Relaxed structures from a DFT study of interstitial F in amorphous In-Zn oxide (In:Zn = 5:1)

They can include metastable forms and reference structures, such as a clean host or a free molecule. Learned potentials proposed many of the starting structures, and made any amorphous part.

A periodic cell (FIn60O102Zn12, charge -1), relaxed in r2SCAN:
175
Lattice="13.2354 0 0 0 13.2354 0 0 0 13.2354" pbc="T T T"
O 10.922 2.908 0.087
O 3.37 4.221 0.207
Zn 0.007 6.304 0.3
O 6.218 11.877 0.34
In 6.911 0.523 0.4
In 6.678 6.257 0.39
O 0.733 11.638 0.434
O 8.25 2.055 0.704
In 12.874 3.003 0.747
O 4.653 6.95 0.803
O 9.089 8.45 0.76
O 11.308 10.436 0.863
O 6.487 4.185 1.166
O 11.216 6.184 1.158
In 4.126 8.992 1.229
O 0.151 0.976 1.256
O 1.609 6.383 1.283
In 11.153 8.406 1.26
In 12.07 12.322 1.443
O 1.93 9.356 1.546
O 3.535 1.925 1.646
Zn 4.757 3.494 1.629
O 3.955 11.141 1.599
O 6.284 9.364 1.759
Zn 2.354 4.741 1.885
In 1.926 11.464 2.15
F 8.16 11.493 2.324
O 10.527 0.043 2.431
O 0.909 3.592 2.356
In 7.697 3.118 2.53
O 6.985 6.697 2.495
In 8.126 8.502 2.552
In 5.973 11.289 2.587
O 6.166 0.13 2.699
In 1.58 1.616 2.782
O 11.465 3.585 2.767
In 1.423 7.679 2.847
O 3.986 4.806 2.93
In 10.488 5.511 2.972
O 12.47 8.141 3.008
In 4.992 6.552 3.079
O 3.62 8.095 3.212
O 13.226 11.779 3.212
O 2.492 13.03 3.328
In 4.315 0.87 3.406
In 10.776 1.779 3.539
O 8.726 4.602 3.509
O 5.832 2.664 3.594
O 9.556 7.338 3.737
O 8.687 1.751 3.791
In 9.441 12.206 3.888
O 13.005 1.692 4.022
O 10.533 10.465 4.019
In 12.588 10.003 4.16
In 13.007 3.874 4.293
O 0.993 5.907 4.309
O 7.809 9.594 4.252
O 2.969 2.314 4.369
O 5.076 10.427 4.436
Zn 4.398 3.678 4.508
O 1.268 8.981 4.532
In 7.926 6.13 4.665
In 6.967 1.05 4.752
O 11.443 5.376 4.873
In 3.261 9.385 4.897
O 5.923 6.731 5.029
In 12.886 13.12 5.049
In 12.624 7.07 5.103
O 10.795 0.267 5.175
In 9.612 9.108 5.343
O 7.96 12.505 5.334
O 5.02 0.282 5.364
In 6.323 8.807 5.503
O 3.801 4.886 5.823
O 11.686 8.732 5.813
O 13.058 11.189 5.914
Zn 2.295 2.02 6.121
Zn 5.083 11.642 6.069
O 11.238 2.995 6.182
O 0.862 3.544 6.179
O 8.257 7.759 6.172
O 1.215 0.453 6.34
Zn 10.143 4.565 6.311
In 1.842 5.426 6.258
O 6.643 2.376 6.386
O 8.189 4.992 6.445
O 4.149 8.202 6.417
O 3.216 10.774 6.531
In 10.21 1.295 6.95
In 4.804 6.232 7.019
O 0.209 6.541 6.97
O 6.512 10.145 6.992
In 1.566 11.852 7.114
O 9.813 10.336 7.243
In 7.917 11.716 7.344
In 5.291 1.235 7.421
In 11.95 10.095 7.439
O 3.4 2.027 7.783
In 12.803 2.859 7.754
O 5.763 12.516 7.773
O 12.066 0.911 7.908
In 7.23 3.652 7.908
O 10.299 5.742 7.929
In 8.375 6.696 7.934
Zn 3.645 9.328 7.914
O 8.983 0.104 8.081
O 2.812 5.801 8.125
O 6.213 7.219 8.245
O 9.231 2.875 8.261
O 5.29 4.574 8.502
In 12.119 6.419 8.53
O 0.032 11.329 8.514
Zn 6.663 9.208 8.79
O 11.555 8.541 8.852
O 2.777 12.296 8.942
In 3.351 3.857 9.088
O 6.546 1.903 9.214
O 1.235 2.83 9.15
Zn 4.758 11.784 9.244
O 12.121 4.19 9.309
O 2.262 9.018 9.27
O 7.778 10.867 9.325
O 7.898 5.16 9.377
O 4.892 9.846 9.359
In 9.631 9.787 9.425
O 8.394 8.091 9.522
In 2.235 1.004 9.551
In 8.607 1.373 9.74
In 9.928 4.325 9.689
In 11.878 13.033 9.669
In 2.121 6.932 9.805
In 6.037 5.993 10.032
In 1.374 10.97 10.085
O 0.097 6.659 10.193
O 10.749 11.39 10.155
O 10.648 1.283 10.425
O 3.688 2.202 10.518
O 4.254 6.969 10.527
O 0.619 13.142 10.527
Zn 5.493 1.284 10.728
O 2.373 4.951 10.752
In 0.474 3.988 10.851
In 12.213 8.268 10.934
Zn 7.398 11.952 10.91
O 5.432 12.535 10.906
O 10.492 5.988 10.98
In 3.865 9.015 10.991
O 8.878 3.117 11.191
O 13.147 10.086 11.259
O 10.313 8.919 11.42
O 8.093 0.428 11.645
In 8.937 7.329 11.568
O 2.67 10.685 11.712
O 5.826 5.075 11.884
O 2.329 7.829 12.02
O 7.009 7.774 12.14
O 8.448 10.841 12.096
In 10.533 10.975 12.232
O 1.047 2.411 12.286
In 9.961 1.321 12.432
In 3.555 6.009 12.408
O 2.948 0.216 12.504
In 7.245 3.538 12.453
In 0.83 0.234 12.59
O 5.668 1.958 12.584
O 12.776 4.712 12.601
O 4.97 9.703 12.598
In 3.335 2.267 12.686
In 4.27 11.827 12.666
O 11.338 12.934 12.738
In 10.546 4.88 12.806
O 8.527 5.452 12.893
In 1.092 9.531 12.878
O 12.706 8.068 13.039
In 7.082 9.722 13.051

A periodic cell (FIn60O102Zn12, charge -1), relaxed in HSE06:
175
Lattice="13.2354 0 0 0 13.2354 0 0 0 13.2354" pbc="T T T"
O 10.92 2.921 0.087
O 3.368 4.239 0.18
Zn 13.232 6.301 0.305
O 6.2 11.907 0.344
In 6.894 0.54 0.357
In 6.692 6.263 0.388
O 0.739 11.643 0.421
O 8.231 2.051 0.703
In 12.879 2.985 0.711
O 4.664 6.96 0.785
O 9.126 8.485 0.82
O 11.328 10.434 0.847
O 0.154 0.973 1.224
O 6.494 4.188 1.154
O 11.21 6.173 1.181
In 4.136 8.991 1.225
O 1.576 6.392 1.318
In 11.174 8.411 1.264
In 12.068 12.319 1.426
O 1.938 9.358 1.528
O 3.526 1.963 1.639
Zn 4.755 3.524 1.621
O 3.95 11.123 1.59
O 6.293 9.389 1.768
Zn 2.342 4.744 1.863
In 1.925 11.461 2.13
O 0.887 3.586 2.329
F 8.143 11.523 2.38
O 10.568 0.014 2.494
In 7.679 3.117 2.53
O 6.97 6.719 2.472
In 8.128 8.494 2.571
In 5.951 11.309 2.571
O 6.133 0.135 2.71
In 1.573 1.624 2.762
O 11.438 3.57 2.81
O 3.983 4.834 2.911
In 1.423 7.7 2.852
In 10.468 5.491 2.983
O 12.474 8.155 3.017
In 4.998 6.567 3.074
O 3.63 8.101 3.201
O 13.233 11.76 3.196
O 2.496 13.048 3.264
In 4.305 0.896 3.398
O 8.686 4.621 3.484
In 10.761 1.768 3.557
O 5.822 2.676 3.589
O 8.673 1.759 3.778
O 9.545 7.311 3.763
In 9.457 12.192 3.925
O 13.012 1.689 4.009
O 10.542 10.461 4.065
In 12.594 9.998 4.167
In 13.005 3.865 4.282
O 0.971 5.904 4.326
O 7.832 9.564 4.272
O 2.953 2.313 4.361
O 5.088 10.426 4.437
Zn 4.357 3.696 4.486
O 1.3 9.013 4.505
In 6.963 1.047 4.74
In 7.932 6.128 4.686
O 11.436 5.358 4.873
In 3.285 9.381 4.893
O 5.941 6.748 5.014
In 12.889 13.104 5.003
In 12.603 7.045 5.107
O 10.813 0.285 5.202
O 5.017 0.299 5.353
In 9.623 9.091 5.363
O 7.98 12.527 5.352
In 6.341 8.814 5.512
O 3.779 4.929 5.798
O 11.7 8.717 5.815
O 13.043 11.19 5.904
Zn 2.266 2.001 6.112
Zn 5.073 11.656 6.052
O 11.24 2.985 6.245
O 0.846 3.54 6.18
O 8.27 7.751 6.195
O 1.204 0.418 6.3
Zn 10.158 4.562 6.341
In 1.82 5.416 6.265
O 6.65 2.361 6.384
O 8.2 4.986 6.449
O 4.17 8.209 6.41
O 3.206 10.77 6.524
In 10.247 1.274 6.994
In 4.791 6.237 7.005
O 0.181 6.515 6.971
O 6.539 10.147 6.995
In 1.556 11.839 7.098
O 9.835 10.334 7.252
In 5.287 1.238 7.403
In 11.959 10.088 7.431
In 7.917 11.73 7.351
O 3.398 2.022 7.77
In 12.799 2.868 7.776
O 5.752 12.523 7.758
In 7.238 3.635 7.894
In 8.369 6.683 7.941
Zn 3.658 9.331 7.91
O 12.082 0.919 7.984
O 10.299 5.743 7.961
O 8.984 0.11 8.094
O 2.802 5.794 8.12
O 6.205 7.189 8.235
O 9.229 2.872 8.283
O 5.271 4.551 8.479
In 12.115 6.428 8.544
O 0.07 11.277 8.496
Zn 6.678 9.21 8.786
O 11.552 8.549 8.854
O 2.762 12.307 8.932
O 1.236 2.821 9.148
In 3.335 3.845 9.073
O 6.543 1.898 9.198
Zn 4.754 11.785 9.234
O 12.131 4.19 9.331
O 2.294 8.998 9.276
O 7.805 10.874 9.321
O 7.883 5.147 9.361
O 4.905 9.845 9.36
In 9.645 9.793 9.419
In 2.223 1.001 9.54
O 8.397 8.096 9.507
In 8.597 1.381 9.746
In 9.92 4.32 9.696
In 11.866 13.043 9.732
In 2.124 6.926 9.807
In 6.008 5.945 9.992
In 1.396 10.956 10.071
O 0.096 6.703 10.182
O 10.781 11.37 10.189
O 10.623 1.276 10.455
O 3.668 2.192 10.509
O 4.264 6.962 10.521
O 0.621 13.135 10.546
Zn 5.485 1.286 10.713
O 2.368 4.95 10.73
In 0.485 3.982 10.853
In 12.21 8.3 10.932
Zn 7.388 11.949 10.907
O 5.424 12.534 10.898
O 10.469 5.962 10.99
In 3.879 9.009 10.984
O 8.859 3.12 11.191
O 13.204 10.062 11.248
O 10.301 8.914 11.415
In 8.935 7.321 11.531
O 8.073 0.436 11.634
O 2.69 10.683 11.696
O 5.846 5.094 11.871
O 2.358 7.821 12.018
O 8.415 10.842 12.115
O 7.056 7.79 12.184
O 1.062 2.406 12.276
In 10.477 10.975 12.261
In 9.932 1.341 12.445
In 3.59 6.016 12.391
O 2.989 0.224 12.535
In 7.249 3.557 12.453
In 0.899 0.227 12.596
O 5.669 1.984 12.562
O 12.782 4.703 12.595
O 4.977 9.698 12.595
In 3.35 2.28 12.679
In 4.277 11.815 12.656
In 10.547 4.892 12.823
O 11.229 12.926 12.782
O 8.533 5.453 12.894
In 1.114 9.511 12.867
O 12.703 8.066 13.031
In 7.078 9.716 13.073
